Relaxed structures: LaMn2SiN

In LaMn2SiN, every Mn atom was replaced by Co, Ni or Cd. Each began in the structure of LaMn2SiN, and the atoms and the lattice relaxed within its symmetry.

LaMn2SiN (Cmcm), spin-polarized, relaxed in MS1 (VASP):
{"group": "Cmcm", "cell": {"a": 3.861, "b": 11.239, "c": 7.234}, "sites": [["La", "4c", 0, 0.4561, 0.75], ["Mn", "8f", 0, 0.1651, 0.5584], ["N", "4a", 0, 0, 0], ["Si", "4c", 0, 0.2683, 0.25]]}

LaCo2SiN (Cmcm), relaxed in r2SCAN (VASP) (doubtful: two programs disagree under PBEsol):
{"group": "Cmcm", "cell": {"a": 3.782, "b": 10.841, "c": 6.736}, "sites": [["Co", "8f", 0, 0.1639, 0.5563], ["La", "4c", 0, 0.4495, 0.75], ["N", "4a", 0, 0, 0], ["Si", "4c", 0, 0.2748, 0.25]]}

LaCo2SiN (Cmcm), relaxed in PBEsol (VASP) (doubtful: two programs disagree under PBEsol):
{"group": "Cmcm", "cell": {"a": 3.761, "b": 10.735, "c": 6.701}, "sites": [["Co", "8f", 0, 0.1636, 0.0561], ["La", "4c", 0, 0.4493, 0.25], ["N", "4a", 0, 0, 0], ["Si", "4c", 0, 0.2746, 0.75]]}

LaNi2SiN (Cmcm), relaxed in PBEsol (VASP):
{"group": "Cmcm", "cell": {"a": 3.624, "b": 11.102, "c": 6.83}, "sites": [["La", "4c", 0, 0.4588, 0.75], ["N", "4a", 0, 0, 0], ["Ni", "8f", 0, 0.1702, 0.5552], ["Si", "4c", 0, 0.2702, 0.25]]}

LaCd2SiN (Cmcm), unstable to distortion according to a learned potential, relaxed in PBEsol (VASP):
{"group": "Cmcm", "cell": {"a": 3.83, "b": 13.375, "c": 7.516}, "sites": [["Cd", "8f", 0, 0.1632, 0.5539], ["La", "4c", 0, 0.4703, 0.75], ["N", "4a", 0, 0, 0], ["Si", "4c", 0, 0.2561, 0.25]]}

LaCd2SiN (Cmcm), unstable to distortion according to a learned potential, relaxed in MS1 (VASP):
{"group": "Cmcm", "cell": {"a": 3.903, "b": 13.404, "c": 7.572}, "sites": [["Cd", "8f", 0, 0.1655, 0.5527], ["La", "4c", 0, 0.473, 0.75], ["N", "4a", 0, 0, 0], ["Si", "4c", 0, 0.2603, 0.25]]}

LaCo2SiN (Cmcm), held on the lattice of LaMn2SiN, spin-polarized, relaxed in r2SCAN (VASP):
{"group": "Cmcm", "cell": {"a": 3.874, "b": 11.398, "c": 7.27}, "sites": [["Co", "8f", 0, 0.1646, 0.5613], ["La", "4c", 0, 0.4524, 0.75], ["N", "4a", 0, 0, 0], ["Si", "4c", 0, 0.272, 0.25]]}

LaCo2SiN (Cmcm), held on the lattice of LaMn2SiN, spin-polarized, relaxed in PBEsol (VASP):
{"group": "Cmcm", "cell": {"a": 3.816, "b": 10.794, "c": 6.97}, "sites": [["Co", "8f", 0, 0.1633, 0.5554], ["La", "4c", 0, 0.4505, 0.75], ["N", "4a", 0, 0, 0], ["Si", "4c", 0, 0.2736, 0.25]]}
